Relaxed structures: Ag2P2O7

In Ag2P2O7, every P atom was replaced by N or Sb. Each began in the structure of Ag2P2O7, and the atoms and the lattice relaxed within its symmetry.

Ag2P2O7 (C2/m), relaxed in N12 (VASP):
{"group": "C2/m", "cell": {"a": 7.231, "b": 8.898, "c": 4.635, "beta": 109.48}, "sites": [["Ag", "4g", 0, 0.3051, 0], ["O", "2c", 0, 0, 0.5], ["O", "4i", 0.1366, 0.5, 0.2694], ["O", "8j", 0.2032, 0.1416, 0.251], ["P", "4i", 0.1947, 0, 0.4203]]}

Ag2P2O7 (C2/m), relaxed in r2SCAN+rVV10 (our DFT code):
{"group": "C2/m", "cell": {"a": 7.16, "b": 8.941, "c": 4.483, "beta": 107.71}, "sites": [["Ag", "4g", 0, 0.3036, 0], ["O", "2c", 0, 0, 0.5], ["O", "4i", 0.1347, 0.5, 0.2642], ["O", "8j", 0.2108, 0.1424, 0.2422], ["P", "4i", 0.1996, 0, 0.4172]]}

Ag2Sb2O7 (C2/m), relaxed in PBEsol (our DFT code) (doubtful: two programs disagree under PBEsol):
{"group": "C2/m", "cell": {"a": 6.653, "b": 8.893, "c": 5.538, "beta": 93.31}, "sites": [["Ag", "4g", 0, 0.2957, 0], ["O", "2c", 0, 0, 0.5], ["O", "4i", 0.0774, 0.5, 0.2886], ["O", "8j", 0.2473, 0.3144, 0.7815], ["Sb", "4i", 0.2276, 0.5, 0.6023]]}

Ag2Sb2O7 (C2/m), relaxed in N12 (VASP) (doubtful: it relaxed to a cell whose proportions differ from the given one's by over 8%):
{"group": "C2/m", "cell": {"a": 6.539, "b": 9.387, "c": 5.499, "beta": 95.38}, "sites": [["Ag", "4g", 0, 0.3073, 0], ["O", "2c", 0, 0, 0.5], ["O", "4i", 0.0756, 0.5, 0.2936], ["O", "8j", 0.246, 0.1734, 0.2092], ["Sb", "4i", 0.2321, 0.5, 0.611]]}

Ag2Sb2O7 (C2/m), relaxed in r2SCAN+rVV10 (our DFT code):
{"group": "C2/m", "cell": {"a": 6.705, "b": 8.345, "c": 5.509, "beta": 91.58}, "sites": [["Ag", "4g", 0, 0.269, 0], ["O", "2c", 0, 0, 0.5], ["O", "4i", 0.0743, 0.5, 0.287], ["O", "8j", 0.2446, 0.3022, 0.7673], ["Sb", "4i", 0.2234, 0.5, 0.5903]]}

Ag2Sb2O7 (C2/m), relaxed in HISS (our DFT code):
{"group": "C2/m", "cell": {"a": 6.544, "b": 9.033, "c": 5.548, "beta": 93.75}, "sites": [["Ag", "4g", 0, 0.3009, 0], ["O", "2c", 0, 0, 0.5], ["O", "4i", 0.0791, 0.5, 0.2994], ["O", "8j", 0.2478, 0.3227, 0.7835], ["Sb", "4i", 0.2291, 0.5, 0.6046]]}

Ag2Sb2O7 (C2/m), relaxed in HSE06 (our DFT code):
{"group": "C2/m", "cell": {"a": 6.566, "b": 9.228, "c": 5.572, "beta": 94.1}, "sites": [["Ag", "4g", 0, 0.3042, 0], ["O", "2c", 0, 0, 0.5], ["O", "4i", 0.0795, 0.5, 0.2978], ["O", "8j", 0.2492, 0.3244, 0.7861], ["Sb", "4i", 0.2295, 0.5, 0.6075]]}
